Relaxed structures: amorphous SiO2/HfO2 with an oxide layer of 75% Al and 25% Yb

Each slab has the added oxide between SiO2 below and HfO2 above. Learned potentials melted, quenched and relaxed it. DFT then relaxed only its middle, for up to 12 steps.

A slab (Al6Hf24O108Si24Yb2), relaxed in r2SCAN:
164
Lattice="10.5 0 0 0 10.5 0 0 0 29" pbc="T T F"
O 2.996 5.014 5.252
O 5.246 6.572 5.592
O 5.366 3.873 5.652
Si 4.455 5.193 5.954
O 0.257 4.085 6.216
O 7.318 8.254 6.187
Si 1.819 4.564 6.319
O 7.016 1.911 6.391
O 10.146 8.079 6.541
Si 5.887 7.631 6.677
O 3.101 0.407 6.773
O 2.465 3.141 6.84
Si 5.922 2.995 6.912
O 4.772 8.794 6.93
O 1.563 6.036 6.983
Si 8.675 8.676 7.025
O 8.685 10.321 7.073
Si 8.118 1.306 7.425
Si 0.922 7.451 7.422
O 2.119 8.527 7.359
Si 3.167 1.871 7.521
O 9.255 2.443 7.536
Si 3.418 9.474 7.506
O 4.248 5.209 7.612
O 4.739 2.2 7.669
Si 10.026 3.853 7.669
O 6.521 4.073 8.003
O 9.201 5.213 8.07
O 6.17 6.789 8.05
Si 5.619 5.339 8.523
O 8.483 7.932 8.45
O 7.323 1.287 8.84
O 0.644 3.569 8.823
O 0.328 7.123 8.915
O 2.486 1.594 8.976
Si 9.276 6.598 8.969
O 3.622 9.763 9.108
Si 2.707 0.304 9.964
O 5.074 5.326 10.018
O 1.222 10.155 10.023
O 9.095 0.303 10.279
Si 7.528 0.703 10.338
Si 1.156 3.44 10.362
O 2.8 3.722 10.419
O 8.851 6.25 10.447
O 6.613 9.871 10.697
Si 0.08 0.422 10.876
O 0.589 1.991 10.968
Si 4.132 4.416 10.991
O 0.6 4.592 11.324
O 7.354 1.944 11.401
O 3.244 0.718 11.467
O 5.156 3.275 11.476
O 4.626 7.978 11.655
Si 6.106 8.716 11.781
O 7.421 4.71 11.883
Si 8.132 6.188 11.88
O 7.121 7.451 11.883
Si 6.669 3.276 12.062
O 3.754 5.428 12.211
O 0.013 10.032 12.213
Si 3.944 6.96 12.751
Yb 0.698 5.665 13.004
O 2.321 7.291 13.024
Si 3.165 0.855 13.113
O 9.239 6.417 13.065
O 6.07 9.492 13.167
O 1.861 1.787 13.568
O 6.54 3.132 13.66
Al 9.825 9.925 13.736
O 4.46 1.552 13.812
O 2.962 9.927 13.77
O 9.709 1.158 14.083
O 0.154 3.789 14.075
O 4.777 6.984 14.149
Si 0.509 2.212 14.31
Al 2.072 8.564 14.255
Si 5.74 2.137 14.639
O 0.398 8.89 14.659
O 8.436 9.284 14.738
Al 6.684 9.704 14.706
O 6.85 0.93 14.933
O 0.502 6.26 15.406
O 2.804 7.872 15.649
Hf 9.485 7.596 15.651
Al 4.527 7.753 15.711
O 0.347 2.065 15.932
O 8.341 3.085 15.907
Hf 9.847 4.5 15.928
Hf 8.71 1.275 16.009
O 8.518 5.989 16.021
O 5.749 9.009 16.041
O 5.397 2.799 16.055
O 1.351 4.188 16.833
Yb 2.262 6.091 16.985
O 7.462 0.422 17.437
O 4.395 7.07 17.395
O 9.574 8.369 17.496
O 1.917 0.791 17.844
O 9.872 0.869 17.789
O 9.692 4.011 17.862
O 4.877 0.911 18.047
Hf 0.769 2.61 17.979
Hf 5.643 2.968 18.023
O 1.707 7.944 17.979
O 4.326 4.516 18.053
Hf 6.012 9.639 18.102
Hf 0.781 9.657 18.296
O 6.81 4.789 18.395
Al 5.588 6.085 18.36
O 6.783 7.563 18.366
O 7.328 2.478 19.168
O 2.374 5.846 19.213
Hf 3.318 0.921 19.319
Hf 8.5 0.864 19.307
O 2.235 2.84 19.302
Hf 8.525 7.941 19.273
Hf 8.489 4.24 19.354
Hf 3.18 7.754 19.41
Al 3.293 4.302 19.56
O 4.606 9.408 19.601
O 7.354 9.697 19.616
O 9.284 6.134 19.715
O 9.88 2.531 19.812
O 4.597 2.692 19.841
O 9.888 9.59 19.784
O 2.138 9.656 19.75
O 4.77 6.339 19.9
O 3.416 0.881 21.445
O 8.667 0.881 21.434
O 3.418 4.36 21.443
O 8.668 4.358 21.435
O 3.43 7.87 21.439
O 8.681 7.87 21.43
O 0.697 0.872 21.64
O 5.945 0.872 21.639
O 0.698 4.365 21.641
O 5.947 4.365 21.639
O 0.708 7.868 21.631
O 5.956 7.869 21.627
Hf 4.829 2.619 21.93
Hf 10.081 2.617 21.924
Hf 4.841 6.118 21.921
Hf 10.094 6.116 21.917
Hf 4.841 9.619 21.923
Hf 10.094 9.618 21.915
Hf 2.171 0.869 23.031
Hf 7.424 0.87 23.023
Hf 2.173 4.365 23.03
Hf 7.424 4.365 23.023
Hf 2.179 7.867 23.024
Hf 7.431 7.868 23.015
O 3.467 2.62 23.412
O 8.718 2.619 23.403
O 1.034 6.121 23.448
O 3.475 6.117 23.394
O 6.286 6.123 23.444
O 8.726 6.117 23.386
O 1.034 9.615 23.447
O 3.475 9.62 23.395
O 6.287 9.616 23.445
O 8.726 9.621 23.384
O 1.024 2.617 23.453
O 6.276 2.619 23.452

A slab (Al6Hf24O108Si24Yb2), relaxed in r2SCAN:
164
Lattice="10.5 0 0 0 10.5 0 0 0 29" pbc="T T F"
O 10.183 8.895 5.326
O 0.717 1.18 5.549
O 9.416 6.224 5.597
O 10.373 3.712 5.675
O 7.665 4.291 5.946
O 4.187 0.811 6.044
Si 0.645 10.102 6.021
O 5.076 3.48 6.089
Si 9.2 7.764 6.092
O 7.568 8.087 6.145
O 2.51 2.918 6.226
O 2.205 9.547 6.177
Si 9.216 4.729 6.25
Si 0.905 2.618 6.351
O 4.89 8.663 6.499
Si 3.995 2.358 6.618
Si 6.223 4.49 6.694
O 5.842 6.102 6.656
Si 3.746 9.859 6.717
Si 6.169 7.696 6.954
O 10.27 10.38 7.354
O 9.73 7.758 7.627
O 9.373 4.705 7.881
O 0.59 2.769 7.971
O 4.166 2.169 8.238
O 6.368 3.982 8.222
O 3.679 10.112 8.337
Si 9.988 9.17 8.368
O 6.127 0.39 8.519
O 6.428 7.874 8.578
Si 10.389 3.931 8.893
Si 4.596 0.791 9
O 0.977 9.071 8.988
O 8.571 9.499 9.045
O 1.106 4.91 9.322
Si 7.492 0.144 9.455
O 8.43 1.453 9.523
Si 6.361 4.258 9.788
O 7.077 5.702 9.957
Si 6.29 7.099 10.013
O 2.075 7.204 10.171
O 9.748 3.453 10.289
O 4.837 4.234 10.307
Si 1.629 8.716 10.414
O 4.754 6.787 10.479
O 4.467 1.018 10.605
Si 1.509 5.781 10.599
O 2.907 9.615 10.626
Si 8.536 2.496 10.753
O 7.122 3.243 10.764
O 7.044 10.423 11.013
O 6.983 7.908 11.235
Si 4.305 5.412 11.275
O 2.717 5.15 11.463
O 0.195 6.05 11.485
Si 3.847 10.394 11.602
O 0.802 9.016 11.753
Si 6.532 9.251 12.003
O 4.941 9.361 12.138
O 8.771 1.897 12.226
O 5.003 5.347 12.71
O 8.617 5.37 12.914
Si 10.029 6.125 12.923
O 3.112 0.389 12.967
O 9.692 7.707 13.346
Al 0.287 9.129 13.354
O 6.974 9.266 13.548
O 9.362 10.167 13.551
Si 9.041 1.282 13.688
O 0.003 1.926 14.098
O 0.563 5.622 14.069
Al 8.388 8.566 14.225
Al 4.835 4.989 14.355
Al 7.857 5.341 14.438
Si 3.453 0.176 14.541
O 7.92 1.498 14.828
O 6.4 4.6 15.021
O 4.797 0.927 15.059
O 3.722 3.862 15.131
O 7.88 7.005 15.068
O 0.761 9.182 15.061
O 3.45 9.195 15.127
O 2.399 1.278 15.222
O 4.098 6.338 15.243
Si 0.912 1.935 15.415
O 8.967 4.4 15.477
Al 0.117 4.79 15.5
O 1.229 3.467 15.848
Yb 6.612 0.225 15.973
Al 4.243 7.921 16.008
O 8.495 9.312 15.959
O 5.888 8.501 16.29
Hf 3.959 2.335 16.531
Hf 2.795 5.223 16.459
O 0.204 1.111 16.608
Yb 7.455 3.637 16.742
Hf 10.331 9.646 16.697
O 0.755 5.697 16.909
Hf 7.615 7.638 16.979
O 5.857 2.097 17.07
O 3.314 7.112 17.433
O 7.884 5.688 17.61
O 3.22 0.931 17.725
O 3.519 3.973 17.681
O 8.386 2.147 17.892
O 9.665 7.856 17.927
O 6.75 10.392 18.204
O 10.073 10.336 18.621
Hf 10.134 5.651 18.669
O 6.55 7.593 18.686
O 6.479 3.844 18.877
O 10.324 3.777 18.857
Hf 6.676 1.862 19.102
Hf 9.983 1.83 19.207
Hf 6.66 5.704 19.438
Hf 3.098 7.393 19.431
O 1.774 9.011 19.352
Hf 3.04 0.169 19.463
O 4.319 8.958 19.542
O 1.129 6.468 19.792
Hf 10.115 8.711 19.771
Hf 6.378 9.289 19.776
O 5.02 0.871 20.006
O 1.343 1.138 20.017
O 8.541 6.055 20.041
O 4.737 6.203 20.011
O 8.295 1.269 20.13
O 8.29 9.038 20.22
O 3.078 2.395 21.632
O 6.577 2.392 21.633
O 10.084 2.397 21.634
O 3.077 7.644 21.631
O 6.581 7.641 21.629
O 10.088 7.646 21.632
O 3.075 5.117 21.829
O 6.577 5.114 21.826
O 10.078 5.117 21.826
O 3.079 10.367 21.832
O 6.578 10.364 21.826
O 10.08 10.367 21.831
Hf 1.329 0.982 22.119
Hf 4.828 0.981 22.117
Hf 8.328 0.979 22.118
Hf 1.327 6.234 22.115
Hf 4.825 6.229 22.111
Hf 8.327 6.229 22.113
Hf 3.074 3.644 23.218
Hf 6.575 3.643 23.217
Hf 10.078 3.646 23.218
Hf 3.079 8.893 23.218
Hf 6.578 8.891 23.215
Hf 10.081 8.895 23.22
O 4.826 2.347 23.591
O 8.324 2.348 23.589
O 1.328 2.352 23.591
O 1.324 4.794 23.644
O 4.826 4.789 23.639
O 8.326 4.79 23.64
O 1.328 7.6 23.591
O 4.829 7.596 23.584
O 8.329 7.598 23.584
O 1.33 10.043 23.648
O 4.83 10.037 23.643
O 8.326 10.039 23.643

A slab (Al6Hf24O108Si24Yb2), relaxed in r2SCAN:
164
Lattice="10.5 0 0 0 10.5 0 0 0 29" pbc="T T F"
O 1.71 0.561 5.439
O 2.025 3.406 5.567
O 2.77 6.049 5.829
O 9.518 6.581 5.819
O 8.828 3.955 5.878
O 4.935 7.755 5.942
O 2.35 8.626 5.947
O 10.242 9.147 5.913
Si 1.447 2 6.16
O 10.325 1.927 6.283
Si 1.227 9.735 6.282
O 7.623 1.511 6.388
Si 3.375 7.465 6.397
Si 2.111 4.739 6.543
O 7.717 8.217 6.494
Si 9.323 7.994 6.601
Si 8.882 2.516 6.655
Si 9.522 5.212 6.662
Si 6.15 8.318 6.914
O 0.576 4.932 7.041
O 5.924 9.937 7.006
Si 6.875 0.625 7.554
O 2.175 1.933 7.617
O 3.033 4.495 7.838
O 1.116 10.161 7.872
O 8.635 5.38 8.029
O 3.365 7.484 8.023
O 9.944 7.774 8.107
O 8.842 2.826 8.253
O 5.944 7.46 8.294
O 8.086 10.448 8.399
O 5.98 1.523 8.546
Si 1.67 0.915 8.77
Si 8.258 4.146 9.004
Si 4.543 7.228 9.112
O 6.67 3.954 9.228
O 0.175 1.314 9.377
Si 3.432 4.423 9.4
Si 9.273 0.427 9.545
Si 5.832 2.639 9.702
O 4.314 3.118 9.721
Si 10.067 7.987 9.697
O 2.75 0.487 9.829
O 4.291 5.772 9.764
O 4.431 8.469 10.145
O 9.807 9.515 10.073
O 1.082 7.636 10.199
O 2.177 4.146 10.384
O 8.994 4.255 10.439
O 9.049 7.196 10.72
O 8.539 1.127 10.804
O 6.47 10.037 10.832
O 6.231 2.105 11.184
Si 5.086 9.389 11.297
Si 2.582 0.386 11.446
Si 7.166 0.814 11.612
Si 1.507 7.99 11.734
Si 1.914 3.434 11.834
O 4.111 0.075 11.879
O 1.927 1.795 11.871
O 1.706 9.603 11.906
Si 9.403 4.197 11.989
O 2.858 7.182 12.097
O 0.474 4.051 12.21
Si 9.188 7.232 12.361
O 5.278 8.388 12.542
O 0.28 7.486 12.678
O 8.804 5.624 12.754
O 2.989 3.828 12.948
O 8.64 3.206 12.979
Si 4.195 7.278 13.012
O 4.997 5.909 13.138
O 7.259 0.4 13.165
O 8.329 8.232 13.245
Al 7.789 4.309 14.014
O 6.257 3.483 14.097
Hf 4.421 4.293 14.153
Al 7.859 9.636 14.349
O 3.659 7.945 14.419
O 6.502 8.625 15.12
Al 4.811 9.006 15.285
O 8.037 5.116 15.525
Yb 6.098 1.754 15.621
O 3.899 5.629 15.558
O 4.652 0.166 15.744
O 7.851 0.472 15.661
O 9.1 8.824 15.714
O 4.429 3.188 15.876
O 1.208 7.107 16.032
Al 2.976 7.107 16.013
Yb 7.758 7.18 16.035
Al 0.311 8.604 16.174
O 1.297 9.97 16.18
O 4.09 8.348 16.788
O 6.625 3.247 17.246
Hf 4.419 4.574 17.299
O 2.519 3.83 17.534
O 9.88 3.817 17.544
O 6.332 6.029 17.473
O 9.468 6.325 17.484
Hf 8.374 10.339 17.474
O 9.969 1.059 17.579
O 6.245 0.626 17.707
O 2.713 1.143 17.653
Hf 8.034 4.648 17.725
O 2.884 6.226 17.707
Al 1.144 0.054 17.843
Hf 4.18 10.267 17.805
Hf 0.998 5.052 17.919
O 10.231 9.081 18.066
O 7.715 8.424 18.164
O 2.36 9.327 18.6
O 4.625 3.403 18.968
Hf 6.321 2.143 19.057
Hf 9.854 2.368 19.1
Hf 2.755 2.456 19.11
Hf 6.223 7.295 19.11
Hf 9.582 7.499 19.055
Hf 3.071 7.611 19.144
O 4.835 8.733 19.163
O 8.027 3.416 19.319
O 1.004 3.676 19.45
O 0.936 6.51 19.418
O 8.128 0.862 19.452
O 1.028 1.032 19.55
O 4.495 0.971 19.569
O 4.602 6.179 19.605
O 7.998 6.19 19.579
O 2.794 2.127 21.199
O 6.294 2.134 21.204
O 9.788 2.131 21.193
O 2.803 7.376 21.194
O 6.309 7.382 21.198
O 9.793 7.377 21.189
O 2.799 4.848 21.395
O 9.798 4.849 21.39
O 6.298 4.855 21.401
O 2.801 10.1 21.386
O 6.299 10.104 21.393
O 9.796 10.103 21.383
Hf 1.047 0.716 21.672
Hf 4.549 0.719 21.684
Hf 8.047 0.723 21.678
Hf 1.048 5.962 21.676
Hf 4.549 5.967 21.683
Hf 8.051 5.97 21.68
Hf 2.795 3.377 22.786
Hf 6.296 3.384 22.791
Hf 9.795 3.378 22.782
Hf 2.801 8.63 22.777
Hf 6.304 8.632 22.783
Hf 9.799 8.631 22.773
O 1.04 2.082 23.147
O 1.049 7.334 23.142
O 4.542 2.085 23.16
O 8.047 2.089 23.156
O 1.046 4.525 23.21
O 4.543 4.528 23.215
O 8.048 4.532 23.211
O 4.554 7.335 23.153
O 8.059 7.338 23.155
O 1.05 9.776 23.197
O 4.549 9.776 23.207
O 8.052 9.782 23.204

A slab (Al6Hf24O108Si24Yb2), relaxed in r2SCAN:
164
Lattice="10.5 0 0 0 10.5 0 0 0 29" pbc="T T F"
O 8.546 9.016 5.375
O 9.991 1.163 5.572
O 8.214 6.169 5.604
O 1.482 3.083 6
O 9.409 3.753 6.017
Si 7.879 7.685 6.138
Si 9.007 10.452 6.126
O 6.736 4.058 6.2
O 7.59 0.715 6.343
O 2.165 5.665 6.283
O 6.249 7.796 6.293
Si 10.462 2.546 6.361
Si 8.198 4.75 6.447
O 4.088 3.887 6.62
O 3.49 7.952 6.587
Si 2.477 4.132 6.768
O 5.176 10.099 6.809
Si 4.969 8.501 7.031
Si 5.566 3.624 7.249
Si 2.273 7.023 7.181
O 0.841 7.789 7.231
Si 6.334 0.602 7.361
O 9.816 9.944 7.451
O 5.664 2.043 7.561
O 8.616 7.689 7.576
O 10.492 2.224 7.943
Si 10.016 8.405 7.952
O 8.33 4.993 8.064
O 2.137 4.033 8.353
O 5.89 4.426 8.648
O 4.992 8.235 8.62
O 6.987 0.029 8.726
O 2.608 6.528 8.707
Si 7.31 4.896 9.328
Si 0.109 1.8 9.491
Si 1.89 5.217 9.452
O 10.484 8.67 9.469
O 1.52 1.045 9.658
O 0.267 5.328 9.689
O 9.2 1.096 9.806
O 3.026 9.493 9.87
O 8.328 3.787 10.015
Si 4.364 8.61 10.044
Si 7.812 0.361 10.108
O 8.774 7.115 10.342
Si 9.785 4.306 10.549
Si 2.6 0.372 10.645
O 0.191 2.976 10.64
O 6.845 5.718 10.682
Si 9.544 8.473 10.744
O 4.035 1.165 10.901
O 2.495 4.89 10.926
O 5.439 9.468 10.897
O 8.341 9.553 10.907
O 4.046 7.356 11.034
O 6.764 1.159 11.086
Si 5.363 0.46 11.541
Si 8.141 6.264 11.545
O 9.243 5.099 11.885
O 1.938 0.127 12.067
O 10.374 8.261 12.089
Si 2.52 4.719 12.541
Si 4.037 7.323 12.637
O 7.976 7.188 12.844
O 3.688 5.81 13.09
O 5.259 0.261 13.162
O 3.087 3.393 13.195
O 1.095 5.189 13.222
O 5.429 7.846 13.325
O 3.046 8.407 13.377
Al 1.805 9.743 13.503
Al 9.626 8.313 13.655
O 0.164 9.764 14.115
Al 6.925 7.489 14.299
Hf 4.691 9.485 14.528
Yb 4.588 3.929 14.599
Si 0.256 5.389 14.589
O 9.398 4.444 14.696
O 7.974 0.906 14.84
O 10.205 6.943 14.771
O 6.999 5.842 14.898
O 8.314 8.491 14.886
O 2.869 10.347 14.862
O 6.768 3.399 14.989
Si 7.905 4.526 15.322
Yb 9.857 0.594 15.624
O 4.359 2.232 15.765
O 5.775 8.027 15.754
O 1.203 5.169 15.87
Al 2.94 1.221 15.965
O 1.246 1.885 15.996
Hf 6.761 1.589 16.086
O 4.473 5.373 16.059
O 5.407 10.438 16.154
Al 9.316 7.746 16.262
O 10.296 9.191 16.585
O 7.942 4.983 16.907
Hf 6.017 5.948 16.977
O 8.278 2.544 17.065
O 7.824 7.706 17.352
O 7.577 0.113 17.475
Hf 6.198 9.12 17.54
O 2.591 0.505 17.636
Hf 1.384 5.661 17.75
O 10.145 6.763 17.732
O 2.19 7.672 17.665
O 2.611 3.89 17.765
Hf 1.216 2.429 17.966
Hf 1.096 9.464 18.049
O 10.4 0.854 18.125
O 5.332 7.258 18.306
O 10.467 4.008 18.374
O 5.747 4.472 18.385
Hf 8.416 3.858 18.615
O 4.674 9.569 18.801
O 4.785 1.873 18.958
Hf 8.711 0.337 19.11
Hf 4.121 3.651 19.102
Hf 8.809 7.478 19.135
Hf 3.611 7.721 19.134
Al 3.654 0.523 19.259
O 10.095 9.116 19.305
O 7.962 5.696 19.544
O 2.624 5.84 19.486
O 2.331 2.051 19.624
O 7.921 2.147 19.611
O 7.54 9.12 19.558
O 2.398 9.341 19.652
O 3.66 0.437 21.211
O 8.912 0.44 21.22
O 3.659 3.941 21.213
O 8.909 3.942 21.22
O 3.66 7.44 21.211
O 8.911 7.438 21.218
O 1.132 0.445 21.41
O 6.384 0.446 21.41
O 1.13 3.944 21.408
O 6.383 3.946 21.411
O 1.133 7.443 21.41
O 6.385 7.446 21.412
Hf 2.246 2.195 21.695
Hf 7.498 2.195 21.702
Hf 2.247 5.694 21.696
Hf 7.499 5.695 21.704
Hf 2.248 9.194 21.696
Hf 7.5 9.195 21.703
Hf 4.911 0.443 22.796
Hf 10.164 0.444 22.803
Hf 4.911 3.944 22.797
Hf 10.164 3.943 22.802
Hf 4.911 7.444 22.797
Hf 10.164 7.443 22.802
O 0.809 2.195 23.224
O 3.616 2.192 23.166
O 6.058 2.194 23.224
O 8.868 2.195 23.175
O 0.811 5.693 23.222
O 3.618 5.695 23.167
O 6.058 5.694 23.225
O 8.869 5.696 23.178
O 0.81 9.195 23.223
O 3.618 9.192 23.169
O 6.058 9.196 23.224
O 8.87 9.191 23.177

A slab (Al6Hf24O108Si24Yb2), relaxed in r2SCAN:
164
Lattice="10.5 0 0 0 10.5 0 0 0 29" pbc="T T F"
O 1.194 2.421 5.341
O 9.444 0.815 5.701
O 1.853 4.984 5.724
O 3.773 2.955 5.766
O 1.628 7.661 5.819
O 3.962 6.274 6.045
O 5.391 8.342 5.975
O 7.312 9.922 6
O 5.031 0.62 6.115
Si 2.246 3.444 6.059
O 1.341 10.381 6.12
Si 0.433 1.247 6.163
O 9.752 8.802 6.29
Si 2.404 6.354 6.414
O 6.418 5.698 6.546
Si 0.856 8.887 6.557
Si 5.823 9.786 6.589
Si 8.786 10.09 6.553
Si 4.861 2.137 6.673
O 6.269 3.005 6.685
Si 5.295 6.881 6.689
Si 6.443 4.4 7.538
O 0.125 1.775 7.666
O 2.088 3.343 7.658
O 2.34 6.485 8.043
O 4.353 1.982 8.225
O 1.108 8.76 8.155
O 5.719 9.681 8.217
O 8.699 10.322 8.168
O 5.27 7.155 8.291
O 5.158 4.375 8.534
Si 0.986 2.712 8.646
O 7.704 4.504 8.569
Si 1.553 7.498 9.056
Si 5.941 8.342 9.146
O 0.121 3.906 9.294
Si 4.612 3.104 9.38
O 7.525 8.333 9.483
Si 8.327 9.765 9.627
O 1.546 1.644 9.729
O 0.437 6.58 9.758
Si 7.859 4.37 10.229
O 2.535 8.046 10.201
O 5.638 2.318 10.318
O 3.442 3.698 10.331
Si 0.197 5.109 10.373
O 9.717 9.491 10.39
O 7.378 0.289 10.469
O 8.17 2.78 10.534
O 5.131 8.508 10.52
O 3.404 10.486 10.736
O 9.16 5.19 10.881
Si 2.119 0.926 11.039
Si 6.986 1.773 10.989
Si 3.645 8.886 11.01
O 6.783 4.885 11.301
O 1.31 4.668 11.46
Si 2.628 3.753 11.738
Si 10.212 9.664 11.918
O 1.183 10.409 11.898
O 2.351 2.166 12.079
O 9.247 0.211 12.648
O 6.664 1.892 12.589
O 3.587 8.452 12.552
O 10.3 8.251 12.671
O 3.345 4.354 13.037
Yb 7.919 5.18 13.117
O 4.266 0.8 13.448
O 9.601 4.154 13.553
Si 5.751 1.289 13.819
Si 3.43 8.119 14.126
O 6.732 10.47 14.125
Al 8.492 0.333 14.152
Hf 2.523 0.549 14.37
O 3.084 6.58 14.402
O 1.042 1.742 14.508
Al 10.277 2.93 14.533
O 7.865 7.111 14.487
Si 3.123 4.949 14.553
O 2.115 9.036 14.582
Yb 10.116 7.944 14.666
O 4.834 8.501 14.873
O 8.873 1.796 14.957
O 5.727 2.175 15.14
O 1.641 4.594 15.123
O 7.123 4.621 15.062
O 8.82 9.457 15.194
Hf 6.781 8.738 15.265
O 4.262 4.408 15.509
Al 5.837 3.75 15.968
O 9.877 6.261 15.963
O 3.31 0.561 16.135
O 10.028 3.497 16.35
Al 0.502 4.971 16.348
Hf 7.839 5.931 16.401
Al 8.765 2.294 16.603
O 6.954 7.616 16.932
O 6.527 10.094 16.934
O 7.22 2.861 17.165
Hf 4.665 0.168 17.409
O 5.957 5.08 17.385
O 9.116 1.302 18.04
O 0.968 5.257 18.013
O 4.769 8.719 18.107
O 5.087 1.925 18.308
O 8.495 5.8 18.294
O 1.793 8.725 18.416
O 1.872 1.98 18.519
O 8.853 8.765 18.538
Hf 6.893 8.786 18.629
Hf 7.157 2.113 18.993
O 3.633 4.075 19.233
Hf 5.282 5.373 19.172
Hf 0.064 1.941 19.27
Al 2.239 5.16 19.262
Hf 0.069 8.774 19.349
O 3.654 0.088 19.364
Hf 9.85 5.143 19.408
O 3.417 6.519 19.351
O 8.971 3.321 19.506
Hf 3.412 8.563 19.462
Hf 3.506 2.071 19.553
O 6.692 0.143 19.7
O 6.21 7.142 19.81
O 6.258 3.689 19.904
O 0.574 0.12 19.963
O 1.015 3.83 19.973
O 0.593 6.912 19.955
O 4.825 1.857 21.489
O 10.076 1.859 21.487
O 4.824 5.36 21.488
O 10.074 5.361 21.486
O 4.824 8.858 21.486
O 10.075 8.861 21.485
O 2.103 1.851 21.683
O 7.353 1.853 21.684
O 2.103 5.35 21.683
O 7.353 5.351 21.685
O 2.103 8.852 21.683
O 7.353 8.852 21.682
Hf 0.99 0.102 21.972
Hf 6.24 0.101 21.971
Hf 0.99 3.601 21.971
Hf 6.24 3.603 21.972
Hf 0.991 7.102 21.969
Hf 6.24 7.102 21.971
Hf 3.576 1.851 23.073
Hf 8.827 1.852 23.073
Hf 3.575 5.351 23.072
Hf 8.827 5.352 23.071
Hf 3.576 8.85 23.071
Hf 8.826 8.851 23.072
O 4.872 0.103 23.443
O 10.122 0.106 23.445
O 4.871 3.606 23.444
O 10.122 3.607 23.441
O 4.871 7.106 23.444
O 10.122 7.107 23.442
O 2.431 0.101 23.497
O 7.681 0.102 23.496
O 2.43 3.6 23.498
O 7.681 3.601 23.5
O 2.431 7.1 23.495
O 7.681 7.101 23.497

A slab (Al6Hf24O108Si24Yb2), relaxed in r2SCAN:
164
Lattice="10.5 0 0 0 10.5 0 0 0 29" pbc="T T F"
O 4.05 3.231 5.485
O 6.595 4.036 5.557
O 1.349 4.02 5.737
O 7.47 6.649 5.748
O 6.12 1.372 5.894
O 5.039 7.69 5.903
O 3.249 5.728 5.968
Si 5.555 2.891 6.07
O 6.96 9.418 6.105
Si 2.902 4.169 6.218
O 9.084 4.483 6.156
Si 7.578 5.099 6.322
Si 6.583 7.89 6.384
O 8.576 0.774 6.576
Si 0.034 3.964 6.722
Si 3.808 7.034 6.732
Si 7.029 0.372 6.831
O 2.605 8.134 6.841
O 0.008 2.388 7.11
O 0.534 10.145 7.074
Si 9.966 0.881 7.386
O 5.448 2.96 7.676
Si 1.488 8.949 7.727
O 2.979 3.756 7.809
O 0.316 5.029 7.913
O 6.995 5.216 7.857
O 6.71 7.757 8.009
O 4.504 6.445 8.106
O 0.514 7.755 8.283
O 6.599 0.377 8.455
Si 4.164 3.02 8.633
Si 6.077 6.374 8.575
O 2.411 9.719 8.813
O 9.461 0.794 8.916
Si 0.559 6.25 8.924
O 3.743 1.508 9.041
Si 7.86 0.754 9.571
Si 2.819 0.437 9.748
O 1.849 5.824 9.84
O 9.631 6.265 9.802
O 3.948 3.979 9.917
O 1.406 1.118 10.096
O 6.781 6.445 10.088
O 7.195 2.039 10.308
Si 8.279 5.918 10.648
O 7.973 4.346 10.658
Si 2.623 4.624 10.65
O 8.165 10.259 10.825
O 3.622 0.053 11.098
O 1.499 3.493 11.12
Si 1.034 1.949 11.414
Si 7.093 3.223 11.435
O 10.006 1.514 11.757
O 5.512 3.493 11.835
O 3.395 5.176 11.965
Si 9.192 0.071 12.059
O 8.716 6.333 12.229
Si 3.309 0.437 12.63
O 1.979 1.413 12.644
O 9.923 9.287 12.604
Si 4.793 4.687 12.704
O 7.784 3.073 12.848
O 5.968 5.747 12.876
O 0.683 5.332 13.143
O 3.166 9.478 13.33
Si 9.83 6.07 13.431
O 8.42 0.52 13.479
O 4.385 1.301 13.481
Al 8.802 2.195 13.883
Al 7.193 5.934 14.058
O 4.123 4.516 14.221
O 7.356 7.668 14.192
O 10.355 2.942 14.267
Yb 1.775 3.979 14.35
O 10.224 7.377 14.402
O 8.821 5.235 14.514
Yb 8.779 9.116 14.509
Si 3.492 9.073 14.858
O 4.454 7.732 15.011
Si 4.288 1.432 15.127
O 2.839 2.186 15.45
O 8.281 2.552 15.545
Al 4.294 5.815 15.493
O 2.273 5.996 15.49
Al 1.11 7.349 15.478
O 2.026 8.862 15.542
O 6.246 5.912 15.624
Al 6.215 7.879 15.596
O 4.226 10.323 15.568
Al 9.49 3.898 15.69
O 5.56 2.13 15.771
O 7.075 9.403 15.914
O 0.691 4.006 16.368
Hf 7.05 2.208 17.116
O 0.532 7.454 17.144
O 0.508 0.421 17.213
Hf 1.681 2.151 17.223
O 4.163 5.399 17.183
O 8.643 4.371 17.27
O 5.851 7.668 17.389
O 8.373 0.561 17.505
O 8.304 7.484 17.598
O 2.928 0.609 17.724
Hf 2.056 5.697 17.676
O 2.963 7.624 17.686
Hf 7.008 5.795 17.823
Hf 1.815 9.33 17.794
O 5.965 0.755 17.988
O 2.605 3.745 18.022
O 6.188 3.785 18.026
Hf 7.075 9.429 17.956
O 0.371 2.398 18.811
Hf 9.728 0.59 18.92
O 0.407 5.639 18.937
Hf 9.768 7.432 18.928
Hf 4.407 4.179 18.974
Hf 4.486 7.521 19.012
Hf 4.383 0.439 19.113
Hf 9.629 4.005 19.057
O 0.359 9.203 19.114
O 5.714 5.914 19.318
O 5.593 9.212 19.333
O 8.412 2.342 19.444
O 8.387 5.739 19.476
O 3.139 5.825 19.512
O 3.078 9.316 19.497
O 8.43 9.338 19.479
O 3.853 2.307 19.575
O 4.362 0.559 21.143
O 9.611 0.56 21.136
O 4.359 4.056 21.144
O 9.609 4.057 21.139
O 4.357 7.554 21.137
O 9.607 7.555 21.132
O 1.832 0.559 21.337
O 7.079 0.555 21.334
O 1.829 4.056 21.338
O 7.078 4.054 21.336
O 1.826 7.557 21.327
O 7.077 7.555 21.326
Hf 2.946 2.308 21.628
Hf 8.195 2.305 21.621
Hf 2.943 5.808 21.621
Hf 8.193 5.806 21.615
Hf 2.943 9.306 21.619
Hf 8.193 9.305 21.613
Hf 0.356 0.555 22.724
Hf 5.607 0.553 22.728
Hf 0.354 4.056 22.727
Hf 5.607 4.054 22.729
Hf 0.354 7.556 22.719
Hf 5.606 7.553 22.721
O 4.309 2.309 23.107
O 6.752 2.303 23.147
O 9.557 2.308 23.098
O 1.499 5.809 23.145
O 4.307 5.809 23.099
O 6.751 5.807 23.143
O 9.556 5.811 23.094
O 1.501 9.303 23.143
O 4.309 9.304 23.094
O 6.752 9.302 23.143
O 9.558 9.307 23.089
O 1.5 2.307 23.151
